Relaxed structures from a DFT study of a neutral Sb atom on Si's site in clean Si(001)-2×1, with its top layer of Sb

They can include metastable forms and reference structures, such as a clean host or a free molecule. Learned potentials proposed many of the starting structures, and made any amorphous part.

A slab (H32Sb17Si207, net moment 1 μB), relaxed in r2SCAN+rVV10 with the first 64 atoms held:
256
Lattice="15.3748 0 0 0 15.3748 0 0 0 32.5" pbc="T T F"
H 1.133 1.922 6
H 2.711 1.922 6
H 4.977 1.922 6
H 6.554 1.922 6
H 8.82 1.922 6
H 10.398 1.922 6
H 12.664 1.922 6
H 14.242 1.922 6
H 1.133 5.766 6
H 2.711 5.766 6
H 4.977 5.766 6
H 6.554 5.766 6
H 8.82 5.766 6
H 10.398 5.766 6
H 12.664 5.766 6
H 14.242 5.766 6
H 1.133 9.609 6
H 2.711 9.609 6
H 4.977 9.609 6
H 6.554 9.609 6
H 8.82 9.609 6
H 10.398 9.609 6
H 12.664 9.609 6
H 14.242 9.609 6
H 1.133 13.453 6
H 2.711 13.453 6
H 4.977 13.453 6
H 6.554 13.453 6
H 8.82 13.453 6
H 10.398 13.453 6
H 12.664 13.453 6
H 14.242 13.453 6
Si 0 1.922 6.968
Si 3.844 1.922 6.968
Si 7.687 1.922 6.968
Si 11.531 1.922 6.968
Si 0 5.766 6.968
Si 3.844 5.766 6.968
Si 7.687 5.766 6.968
Si 11.531 5.766 6.968
Si 0 9.609 6.968
Si 3.844 9.609 6.968
Si 7.687 9.609 6.968
Si 11.531 9.609 6.968
Si 0 13.453 6.968
Si 3.844 13.453 6.968
Si 7.687 13.453 6.968
Si 11.531 13.453 6.968
Si 0 0 8.327
Si 3.844 0 8.327
Si 7.687 0 8.327
Si 11.531 0 8.327
Si 0 3.844 8.327
Si 3.844 3.844 8.327
Si 7.687 3.844 8.327
Si 11.531 3.844 8.327
Si 0 7.687 8.327
Si 3.844 7.687 8.327
Si 7.687 7.687 8.327
Si 11.531 7.687 8.327
Si 0 11.531 8.327
Si 3.844 11.531 8.327
Si 7.687 11.531 8.327
Si 11.531 11.531 8.327
Si 1.922 0 9.682
Si 5.766 0 9.687
Si 9.609 0 9.681
Si 13.452 0.001 9.686
Si 1.922 3.843 9.682
Si 5.766 3.844 9.687
Si 9.609 3.844 9.681
Si 13.453 3.844 9.687
Si 1.922 7.688 9.682
Si 5.766 7.687 9.687
Si 9.609 7.687 9.681
Si 13.453 7.688 9.687
Si 1.922 11.531 9.682
Si 5.766 11.531 9.687
Si 9.609 11.531 9.681
Si 13.452 11.53 9.686
Si 1.923 1.921 11.039
Si 5.767 1.922 11.048
Si 9.609 1.922 11.037
Si 13.453 1.922 11.048
Si 1.923 5.765 11.038
Si 5.766 5.766 11.048
Si 9.609 5.766 11.037
Si 13.453 5.766 11.048
Si 1.923 9.61 11.039
Si 5.767 9.609 11.048
Si 9.61 9.609 11.037
Si 13.453 9.609 11.048
Si 1.922 13.453 11.039
Si 5.766 13.453 11.047
Si 9.609 13.453 11.036
Si 13.45 13.453 11.044
Si 0.006 1.921 12.402
Si 3.84 1.921 12.402
Si 7.695 1.921 12.402
Si 11.524 1.921 12.402
Si 0.006 5.766 12.4
Si 3.839 5.765 12.402
Si 7.694 5.765 12.402
Si 11.524 5.765 12.402
Si 0.006 9.61 12.402
Si 3.84 9.61 12.402
Si 7.695 9.61 12.402
Si 11.525 9.61 12.402
Si 0.001 13.453 12.396
Si 3.84 13.453 12.402
Si 7.694 13.453 12.401
Si 11.523 13.453 12.401
Si 3.839 -0.001 13.761
Si 7.698 -0.001 13.761
Si 11.52 -0.001 13.761
Si 0.009 3.844 13.76
Si 3.837 3.843 13.761
Si 7.698 3.843 13.761
Si 11.521 3.844 13.761
Si 0.009 7.687 13.76
Si 3.837 7.688 13.761
Si 7.698 7.687 13.761
Si 11.521 7.687 13.761
Si 0.006 11.535 13.757
Si 3.839 11.531 13.761
Si 7.698 11.532 13.761
Si 11.52 11.532 13.761
Si 0.006 15.371 13.758
Si 5.771 -0.001 15.104
Si 9.609 -0.001 15.142
Si 13.45 -0.001 15.1
Si 1.923 3.843 15.136
Si 5.768 3.843 15.101
Si 9.609 3.843 15.141
Si 13.452 3.844 15.1
Si 1.923 7.688 15.137
Si 5.768 7.688 15.101
Si 9.609 7.688 15.141
Si 13.452 7.687 15.1
Si 1.921 11.537 15.131
Si 5.77 11.532 15.104
Si 9.609 11.532 15.143
Si 13.45 11.532 15.1
Si 1.921 15.368 15.131
Si 1.917 1.913 16.491
Si 5.769 1.921 16.453
Si 9.608 1.921 16.509
Si 13.449 1.922 16.451
Si 1.926 5.765 16.503
Si 5.768 5.765 16.452
Si 9.61 5.765 16.509
Si 13.452 5.766 16.452
Si 1.917 9.617 16.492
Si 5.769 9.609 16.453
Si 9.608 9.609 16.51
Si 13.449 9.609 16.45
Si 1.936 13.452 16.506
Si 5.775 13.453 16.458
Si 9.61 13.453 16.512
Si 13.454 13.453 16.452
Si 3.864 1.909 17.819
Si 7.661 1.922 17.846
Si 11.558 1.924 17.842
Si 15.345 1.917 17.828
Si 3.877 5.765 17.839
Si 7.659 5.765 17.842
Si 11.559 5.766 17.843
Si 15.348 5.765 17.833
Si 3.864 9.622 17.82
Si 7.661 9.608 17.846
Si 11.558 9.608 17.842
Si 15.345 9.613 17.829
Si 3.887 13.452 17.848
Si 11.562 13.453 17.842
Si 15.356 13.452 17.827
Si 7.664 13.452 17.852
Si 3.901 0.005 19.203
Si 7.654 0.004 19.211
Si 11.578 0.002 19.201
Si 3.871 3.825 19.176
Si 7.648 3.847 19.206
Si 11.568 3.847 19.207
Si 15.331 3.838 19.185
Si 3.871 7.705 19.176
Si 7.649 7.683 19.206
Si 11.568 7.685 19.207
Si 15.331 7.692 19.186
Si 3.903 11.526 19.204
Si 7.654 11.526 19.211
Si 11.578 11.529 19.201
Si 15.347 11.535 19.187
Si 15.347 15.37 19.187
Si 1.933 -0.001 20.465
Si 9.619 0.008 20.484
Si 1.916 3.837 20.459
Si 9.605 3.842 20.495
Si 1.917 7.693 20.459
Si 9.606 7.69 20.496
Si 1.933 11.531 20.465
Si 9.619 11.523 20.484
Si 5.742 3.808 20.608
Si 13.458 3.838 20.635
Si 5.743 7.721 20.609
Si 13.458 7.692 20.636
Si 13.471 11.539 20.626
Si 13.47 15.366 20.627
Si 5.779 0.012 20.66
Si 5.78 11.518 20.661
Si 1.936 1.92 21.79
Si 9.627 1.925 21.828
Si 1.877 5.765 21.772
Si 9.659 5.766 21.826
Si 1.938 9.61 21.79
Si 9.627 9.606 21.83
Si 1.935 13.452 21.792
Si 9.622 13.453 21.799
Si 5.568 5.764 21.877
Si 13.482 1.907 22.017
Si 13.456 5.764 22.021
Si 13.483 9.623 22.017
Si 5.774 13.453 22.037
Si 13.469 13.452 22.031
Si 5.796 1.935 22.068
Si 5.798 9.594 22.07
Si 3.659 5.765 23.238
Si 0.129 1.916 23.251
Si 3.742 1.924 23.257
Si 7.839 1.937 23.32
Si 11.469 1.903 23.252
Si 0.093 5.766 23.254
Si 11.461 5.764 23.289
Si 0.13 9.615 23.25
Si 3.743 9.605 23.258
Si 7.84 9.595 23.324
Si 11.47 9.629 23.252
Si 0.127 13.452 23.254
Si 3.741 13.452 23.257
Si 7.808 13.454 23.251
Si 11.437 13.452 23.255
Sb 7.683 5.772 23.486
Sb 0.458 -0.001 24.939
Sb 3.406 0.001 24.94
Sb 0.434 3.842 24.934
Sb 3.383 3.849 24.934
Sb 0.434 7.689 24.934
Sb 3.384 7.681 24.934
Sb 0.459 11.531 24.939
Sb 3.407 11.528 24.94
Sb 11.106 11.539 24.946
Sb 11.108 15.367 24.944
Sb 11.278 3.81 24.959
Sb 11.286 7.721 24.959
Sb 8.159 11.555 24.955
Sb 8.162 15.353 24.953
Sb 8.384 3.638 25.217
Sb 8.397 7.9 25.227

A slab (H32Sb17Si207), relaxed in r2SCAN+rVV10 with the first 64 atoms held:
256
Lattice="15.3748 0 0 0 15.3748 0 0 0 32.5" pbc="T T F"
H 1.133 1.922 6
H 2.711 1.922 6
H 4.977 1.922 6
H 6.554 1.922 6
H 8.82 1.922 6
H 10.398 1.922 6
H 12.664 1.922 6
H 14.242 1.922 6
H 1.133 5.766 6
H 2.711 5.766 6
H 4.977 5.766 6
H 6.554 5.766 6
H 8.82 5.766 6
H 10.398 5.766 6
H 12.664 5.766 6
H 14.242 5.766 6
H 1.133 9.609 6
H 2.711 9.609 6
H 4.977 9.609 6
H 6.554 9.609 6
H 8.82 9.609 6
H 10.398 9.609 6
H 12.664 9.609 6
H 14.242 9.609 6
H 1.133 13.453 6
H 2.711 13.453 6
H 4.977 13.453 6
H 6.554 13.453 6
H 8.82 13.453 6
H 10.398 13.453 6
H 12.664 13.453 6
H 14.242 13.453 6
Si 0 1.922 6.968
Si 3.844 1.922 6.968
Si 7.687 1.922 6.968
Si 11.531 1.922 6.968
Si 0 5.766 6.968
Si 3.844 5.766 6.968
Si 7.687 5.766 6.968
Si 11.531 5.766 6.968
Si 0 9.609 6.968
Si 3.844 9.609 6.968
Si 7.687 9.609 6.968
Si 11.531 9.609 6.968
Si 0 13.453 6.968
Si 3.844 13.453 6.968
Si 7.687 13.453 6.968
Si 11.531 13.453 6.968
Si 0 0 8.327
Si 3.844 0 8.327
Si 7.687 0 8.327
Si 11.531 0 8.327
Si 0 3.844 8.327
Si 3.844 3.844 8.327
Si 7.687 3.844 8.327
Si 11.531 3.844 8.327
Si 0 7.687 8.327
Si 3.844 7.687 8.327
Si 7.687 7.687 8.327
Si 11.531 7.687 8.327
Si 0 11.531 8.327
Si 3.844 11.531 8.327
Si 7.687 11.531 8.327
Si 11.531 11.531 8.327
Si 1.922 0 9.682
Si 5.766 0 9.687
Si 9.609 0 9.682
Si 13.453 0.001 9.686
Si 1.922 3.844 9.682
Si 5.766 3.844 9.687
Si 9.609 3.843 9.682
Si 13.453 3.844 9.687
Si 1.922 7.688 9.682
Si 5.766 7.687 9.687
Si 9.609 7.687 9.682
Si 13.453 7.687 9.687
Si 1.922 11.531 9.682
Si 5.766 11.531 9.687
Si 9.609 11.531 9.682
Si 13.453 11.53 9.686
Si 1.922 1.922 11.039
Si 5.766 1.922 11.048
Si 9.61 1.922 11.039
Si 13.453 1.922 11.048
Si 1.922 5.766 11.038
Si 5.766 5.766 11.048
Si 9.61 5.765 11.038
Si 13.453 5.766 11.047
Si 1.921 9.61 11.038
Si 5.765 9.609 11.048
Si 9.609 9.609 11.039
Si 13.453 9.609 11.048
Si 1.922 13.453 11.038
Si 5.766 13.453 11.047
Si 9.609 13.453 11.038
Si 13.453 13.453 11.044
Si 0.006 1.922 12.403
Si 3.838 1.921 12.402
Si 7.693 1.922 12.402
Si 11.526 1.921 12.402
Si 0.005 5.767 12.402
Si 3.838 5.765 12.402
Si 7.693 5.766 12.402
Si 11.526 5.764 12.402
Si 0.005 9.61 12.402
Si 3.838 9.61 12.402
Si 7.693 9.61 12.402
Si 11.525 9.609 12.403
Si 0.004 13.454 12.399
Si 3.838 13.453 12.401
Si 7.693 13.453 12.401
Si 11.527 13.452 12.399
Si 0.007 -0.001 13.76
Si 3.835 -0.001 13.761
Si 7.696 0 13.761
Si 0.008 3.845 13.762
Si 3.834 3.843 13.761
Si 7.697 3.844 13.761
Si 11.523 3.843 13.762
Si 0.008 7.688 13.762
Si 3.834 7.687 13.761
Si 7.697 7.688 13.761
Si 11.523 7.686 13.762
Si 0.007 11.534 13.759
Si 3.835 11.531 13.761
Si 7.696 11.532 13.761
Si 11.524 11.532 13.76
Si 11.524 15.372 13.76
Si 13.453 0 15.104
Si 1.922 3.844 15.139
Si 5.766 3.842 15.101
Si 9.61 3.842 15.14
Si 13.453 3.844 15.104
Si 1.921 7.689 15.14
Si 5.765 7.689 15.101
Si 9.609 7.687 15.139
Si 13.453 7.687 15.104
Si 1.92 11.537 15.136
Si 5.765 11.533 15.103
Si 9.611 11.535 15.136
Si 13.453 11.531 15.103
Si 1.921 15.371 15.136
Si 5.766 15.373 15.103
Si 9.611 15.369 15.136
Si 5.766 5.766 16.449
Si 1.915 1.918 16.499
Si 5.766 1.922 16.453
Si 9.617 1.915 16.499
Si 13.453 1.922 16.455
Si 1.92 5.767 16.507
Si 9.611 5.764 16.507
Si 13.453 5.765 16.455
Si 1.915 9.616 16.499
Si 5.765 9.61 16.453
Si 9.616 9.613 16.499
Si 13.453 9.609 16.454
Si 1.923 13.454 16.508
Si 5.766 13.453 16.458
Si 9.608 13.452 16.508
Si 13.453 13.453 16.454
Si 3.866 1.911 17.83
Si 7.667 1.905 17.829
Si 11.561 1.92 17.841
Si 15.346 1.92 17.841
Si 3.875 5.768 17.836
Si 7.656 5.763 17.836
Si 11.559 5.766 17.843
Si 15.346 5.765 17.843
Si 3.864 9.626 17.829
Si 7.665 9.62 17.83
Si 11.56 9.611 17.841
Si 15.345 9.611 17.841
Si 3.873 13.456 17.846
Si 7.658 13.45 17.846
Si 11.558 13.454 17.838
Si 15.348 13.452 17.838
Si 3.885 0.003 19.21
Si 11.573 -0.001 19.201
Si 3.858 3.836 19.183
Si 7.676 3.83 19.181
Si 11.574 3.843 19.201
Si 15.333 3.842 19.202
Si 3.855 7.701 19.181
Si 7.674 7.695 19.183
Si 11.573 7.689 19.202
Si 15.332 7.688 19.201
Si 3.883 11.534 19.209
Si 7.646 11.528 19.21
Si 11.571 11.534 19.2
Si 15.334 11.532 19.201
Si 7.648 15.372 19.209
Si 15.335 15.372 19.2
Si 1.92 0 20.48
Si 1.915 3.837 20.489
Si 9.617 3.834 20.488
Si 1.915 7.697 20.488
Si 9.616 7.694 20.489
Si 1.919 11.534 20.48
Si 9.611 11.531 20.48
Si 9.612 15.372 20.48
Si 5.768 3.694 20.558
Si 13.453 3.839 20.644
Si 13.453 7.692 20.643
Si 5.763 7.837 20.558
Si 13.452 11.538 20.638
Si 13.454 15.368 20.638
Si 5.764 11.543 20.654
Si 5.767 15.363 20.653
Si 1.917 1.917 21.814
Si 9.617 1.915 21.813
Si 1.877 5.768 21.805
Si 9.655 5.763 21.805
Si 1.915 9.616 21.813
Si 9.615 9.614 21.814
Si 1.92 13.454 21.807
Si 9.611 13.451 21.807
Si 13.454 1.911 22.029
Si 13.453 5.766 22.027
Si 13.452 9.62 22.029
Si 13.453 13.453 22.039
Si 5.768 1.887 22.077
Sb 5.766 5.766 22.116
Si 5.763 9.644 22.077
Si 5.766 13.453 22.051
Si 0.099 1.914 23.266
Si 3.718 1.922 23.285
Si 7.816 1.924 23.287
Si 11.434 1.906 23.266
Si 0.08 5.768 23.278
Si 11.451 5.763 23.278
Si 0.097 9.625 23.266
Si 3.715 9.607 23.287
Si 7.813 9.608 23.285
Si 11.433 9.616 23.266
Si 0.109 13.456 23.267
Si 3.73 13.454 23.268
Si 7.801 13.452 23.269
Si 11.422 13.45 23.267
Si 3.533 5.768 23.43
Si 7.999 5.763 23.43
Sb 0.442 -0.001 24.956
Sb 0.377 3.833 24.96
Sb 3.323 3.79 25.036
Sb 8.216 3.788 25.04
Sb 11.162 3.826 24.958
Sb 0.37 7.705 24.958
Sb 3.316 7.743 25.039
Sb 8.21 7.741 25.036
Sb 11.155 7.698 24.96
Sb 0.442 11.539 24.957
Sb 3.39 11.54 24.961
Sb 8.142 11.539 24.962
Sb 11.09 11.532 24.956
Sb 3.39 15.367 24.962
Sb 8.141 15.365 24.961
Sb 11.089 15.367 24.957

A slab (H32Sb17Si207), relaxed in r2SCAN+rVV10 with the first 64 atoms held:
256
Lattice="15.3748 0 0 0 15.3748 0 0 0 32.5" pbc="T T F"
H 1.133 1.922 6
H 2.711 1.922 6
H 4.977 1.922 6
H 6.554 1.922 6
H 8.82 1.922 6
H 10.398 1.922 6
H 12.664 1.922 6
H 14.242 1.922 6
H 1.133 5.766 6
H 2.711 5.766 6
H 4.977 5.766 6
H 6.554 5.766 6
H 8.82 5.766 6
H 10.398 5.766 6
H 12.664 5.766 6
H 14.242 5.766 6
H 1.133 9.609 6
H 2.711 9.609 6
H 4.977 9.609 6
H 6.554 9.609 6
H 8.82 9.609 6
H 10.398 9.609 6
H 12.664 9.609 6
H 14.242 9.609 6
H 1.133 13.453 6
H 2.711 13.453 6
H 4.977 13.453 6
H 6.554 13.453 6
H 8.82 13.453 6
H 10.398 13.453 6
H 12.664 13.453 6
H 14.242 13.453 6
Si 0 1.922 6.968
Si 3.844 1.922 6.968
Si 7.687 1.922 6.968
Si 11.531 1.922 6.968
Si 0 5.766 6.968
Si 3.844 5.766 6.968
Si 7.687 5.766 6.968
Si 11.531 5.766 6.968
Si 0 9.609 6.968
Si 3.844 9.609 6.968
Si 7.687 9.609 6.968
Si 11.531 9.609 6.968
Si 0 13.453 6.968
Si 3.844 13.453 6.968
Si 7.687 13.453 6.968
Si 11.531 13.453 6.968
Si 0 0 8.327
Si 3.844 0 8.327
Si 7.687 0 8.327
Si 11.531 0 8.327
Si 0 3.844 8.327
Si 3.844 3.844 8.327
Si 7.687 3.844 8.327
Si 11.531 3.844 8.327
Si 0 7.687 8.327
Si 3.844 7.687 8.327
Si 7.687 7.687 8.327
Si 11.531 7.687 8.327
Si 0 11.531 8.327
Si 3.844 11.531 8.327
Si 7.687 11.531 8.327
Si 11.531 11.531 8.327
Si 1.922 0.001 9.681
Si 5.765 0 9.687
Si 9.609 0 9.682
Si 13.453 0 9.687
Si 1.922 3.844 9.682
Si 5.766 3.844 9.687
Si 9.609 3.844 9.682
Si 13.453 3.844 9.687
Si 1.922 7.687 9.682
Si 5.765 7.688 9.687
Si 9.609 7.688 9.682
Si 13.453 7.687 9.687
Si 1.922 11.53 9.681
Si 5.765 11.531 9.687
Si 9.609 11.531 9.682
Si 13.453 11.531 9.687
Si 1.922 1.922 11.038
Si 5.765 1.922 11.049
Si 9.609 1.922 11.038
Si 13.454 1.922 11.048
Si 1.922 5.766 11.038
Si 5.765 5.766 11.048
Si 9.609 5.766 11.038
Si 13.453 5.765 11.048
Si 1.922 9.609 11.038
Si 5.765 9.609 11.048
Si 9.609 9.609 11.038
Si 13.453 9.609 11.049
Si 1.922 13.453 11.034
Si 5.765 13.453 11.048
Si 9.609 13.453 11.037
Si 13.454 13.453 11.048
Si 0.007 1.922 12.403
Si 3.837 1.921 12.403
Si 7.693 1.922 12.402
Si 11.526 1.92 12.402
Si 0.007 5.766 12.402
Si 3.837 5.765 12.402
Si 7.693 5.766 12.402
Si 11.525 5.765 12.402
Si 0.006 9.61 12.403
Si 3.837 9.609 12.403
Si 7.693 9.611 12.402
Si 11.525 9.609 12.402
Si 0.009 13.453 12.398
Si 3.835 13.452 12.398
Si 7.693 13.454 12.4
Si 11.525 13.452 12.4
Si 0.013 -0.001 13.76
Si 7.697 0 13.761
Si 0.011 3.845 13.762
Si 3.833 3.844 13.762
Si 7.696 3.844 13.761
Si 11.523 3.843 13.761
Si 0.011 7.687 13.762
Si 3.833 7.686 13.762
Si 7.696 7.689 13.761
Si 11.523 7.687 13.761
Si 0.013 11.534 13.76
Si 3.83 11.533 13.76
Si 7.696 11.533 13.761
Si 11.522 11.531 13.761
Si 3.831 15.372 13.76
Si 11.523 15.373 13.761
Si 1.922 0 15.144
Si 1.922 3.844 15.144
Si 5.765 3.844 15.101
Si 9.61 3.841 15.138
Si 13.454 3.843 15.101
Si 1.922 7.687 15.144
Si 5.765 7.688 15.101
Si 9.609 7.69 15.138
Si 13.454 7.687 15.101
Si 1.922 11.531 15.144
Si 5.762 11.537 15.097
Si 9.609 11.534 15.14
Si 13.456 11.536 15.098
Si 5.762 15.37 15.098
Si 9.61 15.372 15.14
Si 13.457 15.369 15.097
Si 5.756 1.917 16.443
Si 13.464 1.915 16.443
Si 5.755 9.616 16.443
Si 13.463 9.615 16.443
Si 1.922 1.923 16.512
Si 9.61 1.92 16.505
Si 1.922 5.766 16.512
Si 5.762 5.766 16.453
Si 9.609 5.766 16.501
Si 13.456 5.765 16.453
Si 1.922 9.608 16.512
Si 9.609 9.611 16.505
Si 1.922 13.453 16.51
Si 5.764 13.453 16.455
Si 9.609 13.453 16.512
Si 13.455 13.453 16.455
Si 3.874 1.923 17.845
Si 7.649 1.904 17.824
Si 11.572 1.907 17.824
Si 15.345 1.918 17.844
Si 3.874 5.767 17.846
Si 7.661 5.765 17.835
Si 11.558 5.767 17.835
Si 15.344 5.764 17.846
Si 3.874 9.613 17.844
Si 7.647 9.624 17.824
Si 11.57 9.627 17.824
Si 15.344 9.608 17.845
Si 3.873 13.454 17.842
Si 7.657 13.452 17.843
Si 11.562 13.454 17.843
Si 15.346 13.452 17.842
Si 3.884 0.001 19.205
Si 11.577 0 19.207
Si 3.887 3.846 19.207
Si 7.613 3.829 19.178
Si 11.609 3.832 19.177
Si 15.334 3.842 19.206
Si 3.885 7.69 19.206
Si 7.61 7.699 19.177
Si 11.606 7.702 19.178
Si 15.332 7.685 19.207
Si 3.884 11.534 19.205
Si 7.641 11.531 19.207
Si 11.578 11.534 19.207
Si 15.334 11.53 19.205
Si 7.641 15.372 19.207
Si 15.335 15.372 19.205
Si 9.612 3.684 20.37
Si 9.607 7.847 20.37
Si 1.923 3.84 20.48
Si 1.921 7.691 20.48
Si 1.922 11.533 20.48
Si 9.61 11.547 20.475
Si 1.922 15.373 20.48
Si 9.609 15.359 20.475
Si 5.762 11.535 20.649
Si 13.457 11.533 20.65
Si 5.762 15.373 20.65
Si 13.457 15.371 20.649
Si 5.764 3.838 20.66
Si 13.457 3.835 20.66
Si 5.761 7.696 20.66
Si 13.455 7.694 20.66
Si 1.922 1.919 21.807
Si 9.61 1.879 21.834
Si 1.922 5.765 21.798
Sb 9.609 5.766 21.826
Si 1.921 9.612 21.807
Si 9.608 9.652 21.834
Si 1.922 13.453 21.808
Si 9.609 13.453 21.811
Si 5.756 1.916 22.049
Si 13.463 1.914 22.049
Si 5.73 5.768 22.049
Si 13.488 5.764 22.049
Si 5.755 9.617 22.049
Si 13.462 9.616 22.049
Si 5.76 13.454 22.046
Si 13.458 13.452 22.046
Si 0.119 1.92 23.275
Si 3.725 1.918 23.275
Si 7.786 1.92 23.281
Si 11.434 1.914 23.281
Si 0.135 5.767 23.277
Si 3.709 5.763 23.277
Si 0.118 9.613 23.275
Si 3.725 9.611 23.275
Si 7.784 9.617 23.281
Si 11.432 9.611 23.28
Si 0.115 13.456 23.272
Si 3.729 13.45 23.272
Si 7.795 13.456 23.265
Si 11.423 13.45 23.265
Si 11.568 5.761 23.45
Si 7.65 5.77 23.45
Sb 0.449 -0.001 24.96
Sb 0.448 3.842 24.959
Sb 3.396 3.839 24.96
Sb 8.122 3.795 25.027
Sb 11.089 3.788 25.026
Sb 0.448 7.691 24.96
Sb 3.396 7.689 24.959
Sb 8.129 7.744 25.027
Sb 11.096 7.736 25.026
Sb 0.446 11.536 24.959
Sb 3.394 11.532 24.96
Sb 8.132 11.542 24.959
Sb 11.082 11.538 24.958
Sb 3.397 15.37 24.959
Sb 8.136 15.368 24.959
Sb 11.086 15.364 24.959
